Relaxed crystal structures

ZnZrTe3 (P63/mmc), relaxed in r2SCAN+rVV10:
{"group": "P6_3/mmc", "cell": {"a": 4.24, "c": 20.966}, "sites": [["Zn", "2c", "1/3", "2/3", 0.25], ["Zr", "2a", 0, 0, 0], ["Te", "2b", 0, 0, 0.25], ["Te", "4f", "1/3", "2/3", 0.0788]]}

ZnZrTe3 (C2/m), relaxed in r2SCAN+rVV10:
{"group": "C2/m", "cell": {"a": 15.581, "b": 4.031, "c": 10.965, "beta": 117.34}, "sites": [["Zr", "2a", 0, 0, 0], ["Zr", "2c", 0, 0, 0.5], ["Zn", "4i", 0.4644, 0, 0.2265], ["Te", "4i", 0.0891, 0, 0.3084], ["Te", "4i", 0.3548, 0, 0.9627], ["Te", "4i", 0.3557, 0, 0.3486]]}

ZnZrTe3 (C2/m), relaxed in r2SCAN+rVV10:
{"group": "C2/m", "cell": {"a": 18.21, "b": 4.173, "c": 8.201, "beta": 102.28}, "sites": [["Zn", "4i", 0.079, 0, 0.809], ["Zr", "4i", 0.3376, 0, 0.6765], ["Te", "4i", 0.1783, 0, 0.0933], ["Te", "4i", 0.5053, 0, 0.2485], ["Te", "4i", 0.8308, 0, 0.418]]}

ZnZrTe3 (P21/m), relaxed in r2SCAN+rVV10:
{"group": "P2_1/m", "cell": {"a": 11.054, "b": 4.065, "c": 7.421, "beta": 114.93}, "sites": [["Zr", "2e", 0.1683, 0.25, 0.0411], ["Zn", "2e", 0.4129, 0.75, 0.031], ["Te", "2e", 0.3325, 0.75, 0.315], ["Te", "2e", -0.0054, 0.25, 0.2414], ["Te", "2e", 0.3171, 0.25, 0.7807]]}

ZnZrTe3 (Pm), relaxed in r2SCAN+rVV10:
{"group": "Pm", "cell": {"a": 6.47, "b": 4.097, "c": 89.191, "beta": 89.95}, "sites": [["Zr", "1a", 0, 0, 0], ["Zr", "1b", 0.0236, 0.5, 0.0386], ["Zr", "1a", 0.0233, 0, 0.0775], ["Zr", "1b", 0.0189, 0.5, 0.1163], ["Zr", "1a", 0.0136, 0, 0.155], ["Zr", "1b", 0.0084, 0.5, 0.1937], ["Zr", "1a", 0.0032, 0, 0.2324], ["Zr", "1b", -0.0019, 0.5, 0.2711], ["Zr", "1a", -0.007, 0, 0.3098], ["Zr", "1b", -0.0122, 0.5, 0.3486], ["Zr", "1a", -0.0175, 0, 0.3873], ["Zr", "1b", -0.0226, 0.5, 0.426], ["Zr", "1a", -0.0276, 0, 0.4648], ["Zr", "1b", -0.0326, 0.5, 0.5036], ["Zr", "1a", -0.0365, 0, 0.5424], ["Zr", "1b", -0.0199, 0.5, 0.5818], ["Te", "1a", 0.2279, 0, 0.9696], ["Te", "1b", 0.2776, 0.5, 0.0114], ["Te", "1a", 0.2908, 0, 0.0513], ["Te", "1b", 0.2895, 0.5, 0.0903], ["Te", "1a", 0.2849, 0, 0.1291], ["Te", "1b", 0.2797, 0.5, 0.1678], ["Te", "1a", 0.2746, 0, 0.2066], ["Te", "1b", 0.2694, 0.5, 0.2453], ["Te", "1a", 0.2643, 0, 0.284], ["Te", "1b", 0.2591, 0.5, 0.3227], ["Te", "1a", 0.2538, 0, 0.3615], ["Te", "1b", 0.2486, 0.5, 0.4002], ["Te", "1a", 0.2435, 0, 0.4389], ["Te", "1b", 0.2383, 0.5, 0.4777], ["Te", "1a", 0.2336, 0, 0.5165], ["Te", "1b", 0.2322, 0.5, 0.555], ["Te", "1a", 0.2567, 0, 0.5924], ["Te", "1b", 0.7448, 0.5, 0.9881], ["Te", "1a", 0.7515, 0, 0.0266], ["Te", "1b", 0.7564, 0.5, 0.0647], ["Te", "1a", 0.7525, 0, 0.1033], ["Te", "1b", 0.7475, 0.5, 0.142], ["Te", "1a", 0.7423, 0, 0.1808], ["Te", "1b", 0.7371, 0.5, 0.2195], ["Te", "1a", 0.7319, 0, 0.2582], ["Te", "1b", 0.7268, 0.5, 0.297], ["Te", "1a", 0.7216, 0, 0.3357], ["Te", "1b", 0.7164, 0.5, 0.3744], ["Te", "1a", 0.7113, 0, 0.4132], ["Te", "1b", 0.7064, 0.5, 0.4519], ["Te", "1a", 0.7015, 0, 0.4907], ["Te", "1b", 0.6979, 0.5, 0.5296], ["Te", "1a", 0.7088, 0, 0.5691], ["Te", "1b", 0.7257, 0.5, 0.6107], ["Te", "1a", 0.2347, 0, 0.6366], ["Te", "1b", 0.735, 0.5, 0.6592], ["Te", "1a", 0.2356, 0, 0.6837], ["Te", "1b", 0.7346, 0.5, 0.707], ["Te", "1a", 0.2347, 0, 0.731], ["Te", "1b", 0.7342, 0.5, 0.7545], ["Te", "1a", 0.234, 0, 0.7784], ["Te", "1b", 0.7337, 0.5, 0.802], ["Te", "1a", 0.2333, 0, 0.8259], ["Te", "1b", 0.7333, 0.5, 0.8494], ["Te", "1a", 0.2326, 0, 0.8734], ["Te", "1b", 0.7332, 0.5, 0.8967], ["Te", "1a", 0.2313, 0, 0.9212], ["Te", "1b", 0.7337, 0.5, 0.9436], ["Zn", "1a", 0.9765, 0, 0.6138], ["Zn", "1b", 0.487, 0.5, 0.6355], ["Zn", "1a", -0.01, 0, 0.6602], ["Zn", "1b", 0.4909, 0.5, 0.6831], ["Zn", "1a", -0.0102, 0, 0.7074], ["Zn", "1b", 0.49, 0.5, 0.7308], ["Zn", "1a", -0.0106, 0, 0.7547], ["Zn", "1b", 0.4892, 0.5, 0.7783], ["Zn", "1a", -0.011, 0, 0.8022], ["Zn", "1b", 0.4885, 0.5, 0.8257], ["Zn", "1a", -0.0115, 0, 0.8497], ["Zn", "1b", 0.4877, 0.5, 0.8731], ["Zn", "1a", -0.0116, 0, 0.8974], ["Zn", "1b", 0.486, 0.5, 0.9202], ["Zn", "1a", -0.012, 0, 0.9455], ["Zn", "1b", 0.4727, 0.5, 0.9661]]}

ZnZrTe3 (Pc), relaxed in r2SCAN+rVV10:
{"group": "Pc", "cell": {"a": 45.707, "b": 7.786, "c": 6.974, "beta": 93.2}, "sites": [["Zr", "2a", -0.0002, 0.1211, -0.0002], ["Zr", "2a", 0, 0.6203, 0], ["Zr", "2a", 0.1482, 0.1286, 0.0438], ["Zr", "2a", 0.1482, 0.6286, 0.0439], ["Zr", "2a", 0.2966, 0.1213, 0.0876], ["Zr", "2a", 0.2965, 0.6214, 0.0876], ["Zr", "2a", 0.4448, 0.1297, 0.1322], ["Zr", "2a", 0.445, 0.63, 0.1305], ["Te", "2a", 0.0389, 0.1227, 0.3442], ["Te", "2a", 0.039, 0.6234, 0.3448], ["Te", "2a", 0.1873, 0.1266, 0.3882], ["Te", "2a", 0.1873, 0.6265, 0.3882], ["Te", "2a", 0.3357, 0.1235, 0.4319], ["Te", "2a", 0.3356, 0.6234, 0.432], ["Te", "2a", 0.484, 0.1252, 0.4764], ["Te", "2a", 0.4841, 0.6272, 0.4745], ["Te", "2a", 0.9606, 0.1228, 0.6549], ["Te", "2a", 0.9608, 0.6222, 0.6569], ["Te", "2a", 0.1091, 0.1265, 0.6995], ["Te", "2a", 0.1091, 0.6266, 0.6995], ["Te", "2a", 0.2575, 0.1234, 0.7432], ["Te", "2a", 0.2574, 0.6235, 0.7432], ["Te", "2a", 0.4058, 0.127, 0.787], ["Te", "2a", 0.4059, 0.6262, 0.7868], ["Te", "2a", 0.557, 0.3279, 0.3153], ["Te", "2a", 0.6055, 0.8439, 0.3267], ["Te", "2a", 0.6519, 0.3414, 0.3433], ["Te", "2a", 0.6983, 0.8418, 0.3602], ["Te", "2a", 0.7445, 0.3418, 0.3772], ["Te", "2a", 0.7909, 0.8412, 0.3942], ["Te", "2a", 0.8374, 0.3435, 0.4116], ["Te", "2a", 0.886, 0.8272, 0.436], ["Zn", "2a", 0.5715, 0.3843, -0.0281], ["Zn", "2a", 0.6047, 0.8259, 0.9481], ["Zn", "2a", 0.6521, 0.3306, -0.0354], ["Zn", "2a", 0.6982, 0.8314, -0.0176], ["Zn", "2a", 0.7446, 0.3314, -0.0006], ["Zn", "2a", 0.7908, 0.8307, 0.0154], ["Zn", "2a", 0.8382, 0.3258, 0.0332], ["Zn", "2a", 0.8713, 0.885, 0.0824]]}

ZnZrTe3 (C2/m), relaxed in r2SCAN+rVV10:
{"group": "C2/m", "cell": {"a": 7.248, "b": 12.619, "c": 7.307, "beta": 113.63}, "sites": [["Zr", "4g", 0, 0.1779, 0], ["Zn", "4i", 0.6387, 0, 0.3469], ["Te", "4i", 0.2468, 0, 0.2533], ["Te", "8j", 0.7804, 0.1719, 0.2495]]}

ZnZrTe3 (P21/m), relaxed in r2SCAN+rVV10:
{"group": "P2_1/m", "cell": {"a": 6.491, "b": 4.094, "c": 89.357, "beta": 90.52}, "sites": [["Zr", "2e", 1.0002, 0.75, 0.0193], ["Zr", "2e", 1.0006, 0.25, 0.0579], ["Zr", "2e", 1.001, 0.75, 0.0966], ["Zr", "2e", 1.0015, 0.25, 0.1352], ["Zr", "2e", 1.0019, 0.75, 0.1739], ["Zr", "2e", 1.0024, 0.25, 0.2126], ["Zr", "2e", 1.004, 0.75, 0.2514], ["Zr", "2e", 1.0268, 0.25, 0.2906], ["Te", "2e", 0.2677, 0.25, 0.0322], ["Te", "2e", 0.2681, 0.75, 0.0708], ["Te", "2e", 0.2685, 0.25, 0.1095], ["Te", "2e", 0.2689, 0.75, 0.1481], ["Te", "2e", 0.2692, 0.25, 0.1868], ["Te", "2e", 0.2699, 0.75, 0.2255], ["Te", "2e", 0.2743, 0.25, 0.2639], ["Te", "2e", 0.3041, 0.75, 0.3012], ["Te", "2e", 0.7326, 0.25, 0.0065], ["Te", "2e", 0.733, 0.75, 0.0451], ["Te", "2e", 0.7335, 0.25, 0.0837], ["Te", "2e", 0.734, 0.75, 0.1224], ["Te", "2e", 0.7345, 0.25, 0.1611], ["Te", "2e", 0.7351, 0.75, 0.1997], ["Te", "2e", 0.7371, 0.25, 0.2385], ["Te", "2e", 0.7539, 0.75, 0.278], ["Te", "2e", 0.7772, 0.25, 0.3195], ["Te", "2e", 0.2893, 0.75, 0.3453], ["Te", "2e", 0.7926, 0.25, 0.3679], ["Te", "2e", 0.2963, 0.75, 0.3923], ["Te", "2e", 0.7988, 0.25, 0.4154], ["Te", "2e", 0.3019, 0.75, 0.4396], ["Te", "2e", 0.8071, 0.25, 0.4624], ["Te", "2e", 0.2957, 0.75, 0.4873], ["Zn", "2e", 1.0278, 0.75, 0.3226], ["Zn", "2e", 0.5411, 0.25, 0.3442], ["Zn", "2e", 0.0476, 0.75, 0.3689], ["Zn", "2e", 0.5513, 0.25, 0.3916], ["Zn", "2e", 0.054, 0.75, 0.416], ["Zn", "2e", 0.5565, 0.25, 0.4389], ["Zn", "2e", 0.0568, 0.75, 0.4632], ["Zn", "2e", 0.5393, 0.25, 0.4838]]}

ZnZrTe3 (Pm), relaxed in r2SCAN+rVV10:
{"group": "Pm", "cell": {"a": 6.975, "b": 4.103, "c": 84.501, "beta": 90.07}, "sites": [["Zr", "1a", 0, 0, 0], ["Zr", "1b", 0.4994, 0.5, -0.0007], ["Zr", "1a", 1.0056, 0, 0.0784], ["Zr", "1b", 0.5055, 0.5, 0.0785], ["Zr", "1a", 1.0122, 0, 0.1572], ["Zr", "1b", 0.5122, 0.5, 0.1572], ["Zr", "1a", 1.019, 0, 0.236], ["Zr", "1b", 0.519, 0.5, 0.236], ["Zr", "1a", 1.0257, 0, 0.3148], ["Zr", "1b", 0.5257, 0.5, 0.3148], ["Zr", "1a", 1.0326, 0, 0.3935], ["Zr", "1b", 0.5325, 0.5, 0.3935], ["Zr", "1a", 1.0393, 0, 0.4723], ["Zr", "1b", 0.5394, 0.5, 0.4723], ["Zr", "1a", 1.0458, 0, 0.5509], ["Zr", "1b", 0.5453, 0.5, 0.5515], ["Te", "1a", 0.3382, 0, 0.0199], ["Te", "1b", 0.8306, 0.5, 0.0203], ["Te", "1a", 0.3405, 0, 0.099], ["Te", "1b", 0.8412, 0.5, 0.0989], ["Te", "1a", 0.3476, 0, 0.1778], ["Te", "1b", 0.8476, 0.5, 0.1778], ["Te", "1a", 0.3544, 0, 0.2565], ["Te", "1b", 0.8544, 0.5, 0.2565], ["Te", "1a", 0.3611, 0, 0.3353], ["Te", "1b", 0.8611, 0.5, 0.3353], ["Te", "1a", 0.3679, 0, 0.4141], ["Te", "1b", 0.868, 0.5, 0.4141], ["Te", "1a", 0.3751, 0, 0.4928], ["Te", "1b", 0.8745, 0.5, 0.4929], ["Te", "1a", 0.3783, 0, 0.5722], ["Te", "1b", 0.8846, 0.5, 0.5713], ["Te", "1a", 0.6676, 0, 0.9785], ["Te", "1b", 0.1601, 0.5, 0.9796], ["Te", "1a", 0.6697, 0, 0.0579], ["Te", "1b", 0.1705, 0.5, 0.0578], ["Te", "1a", 0.6768, 0, 0.1367], ["Te", "1b", 0.1767, 0.5, 0.1367], ["Te", "1a", 0.6836, 0, 0.2155], ["Te", "1b", 0.1835, 0.5, 0.2155], ["Te", "1a", 0.6903, 0, 0.2942], ["Te", "1b", 0.1903, 0.5, 0.2942], ["Te", "1a", 0.6971, 0, 0.373], ["Te", "1b", 0.1971, 0.5, 0.373], ["Te", "1a", 0.7042, 0, 0.4518], ["Te", "1b", 0.2037, 0.5, 0.4518], ["Te", "1a", 0.7077, 0, 0.5309], ["Te", "1b", 0.2137, 0.5, 0.5305], ["Te", "1a", 0.7599, 0, 0.6081], ["Te", "1b", 0.2886, 0.5, 0.6267], ["Te", "1b", 0.7848, 0.5, 0.655], ["Te", "1a", 0.2862, 0, 0.6718], ["Te", "1a", 0.786, 0, 0.7001], ["Te", "1b", 0.2864, 0.5, 0.7167], ["Te", "1b", 0.7868, 0.5, 0.745], ["Te", "1a", 0.2871, 0, 0.7617], ["Te", "1a", 0.7875, 0, 0.79], ["Te", "1b", 0.2878, 0.5, 0.8066], ["Te", "1b", 0.7882, 0.5, 0.8351], ["Te", "1a", 0.2885, 0, 0.8515], ["Te", "1a", 0.7893, 0, 0.8801], ["Te", "1b", 1.289, 0.5, 0.8964], ["Te", "1b", 0.793, 0.5, 0.9253], ["Te", "1a", 0.264, 0, 0.943], ["Zn", "1a", 0.1009, 0, 0.6174], ["Zn", "1b", 0.6725, 0.5, 0.6253], ["Zn", "1b", 0.1585, 0.5, 0.6561], ["Zn", "1a", 0.66, 0, 0.6708], ["Zn", "1a", 0.1592, 0, 0.701], ["Zn", "1b", 0.6599, 0.5, 0.7158], ["Zn", "1b", 0.1602, 0.5, 0.746], ["Zn", "1a", 0.6605, 0, 0.7608], ["Zn", "1a", 0.1609, 0, 0.7909], ["Zn", "1b", 0.6613, 0.5, 0.8058], ["Zn", "1b", 0.1616, 0.5, 0.8358], ["Zn", "1a", 0.6619, 0, 0.8508], ["Zn", "1a", 0.163, 0, 0.8807], ["Zn", "1b", 0.6627, 0.5, 0.8959], ["Zn", "1b", 0.1766, 0.5, 0.9259], ["Zn", "1a", 0.6105, 0, 0.9354]]}

ZnZrTe3 (Pnma), relaxed in r2SCAN+rVV10:
{"group": "Pnma", "cell": {"a": 44.714, "b": 4.1, "c": 6.48}, "sites": [["Zn", "4c", 0.184, 0.25, 0.0524], ["Zn", "4c", 0.2767, 0.25, 0.0399], ["Zr", "4c", 0.0389, 0.25, 0.5025], ["Zr", "4c", 0.3842, 0.25, 0.0265], ["Te", "4c", 0.093, 0.25, 0.2487], ["Te", "4c", 0.1399, 0.25, 0.7802], ["Te", "4c", 0.2289, 0.25, 0.7926], ["Te", "4c", 0.3241, 0.25, 0.796], ["Te", "4c", 0.4373, 0.25, 0.2746], ["Te", "4c", 0.4863, 0.25, 0.7345]]}

MgZrTe3 (Pnma), relaxed in r2SCAN+rVV10:
{"group": "Pnma", "cell": {"a": 11.711, "b": 4.178, "c": 13.631}, "sites": [["Mg", "4c", 0.2079, 0.25, 0.1889], ["Zr", "4c", 0.4063, 0.25, 0.8717], ["Te", "4c", 0.2613, 0.25, 0.3911], ["Te", "4c", 0.4164, 0.25, 0.0948], ["Te", "4c", 0.445, 0.25, 0.6675]]}

MgZrTe3 (C2/m), relaxed in r2SCAN+rVV10:
{"group": "C2/m", "cell": {"a": 18.81, "b": 4.233, "c": 8.39, "beta": 102.38}, "sites": [["Mg", "4i", 0.082, 0, 0.8041], ["Zr", "4i", 0.3383, 0, 0.6802], ["Te", "4i", 0.1826, 0, 0.102], ["Te", "4i", 0.5113, 0, 0.2552], ["Te", "4i", 0.8266, 0, 0.4265]]}
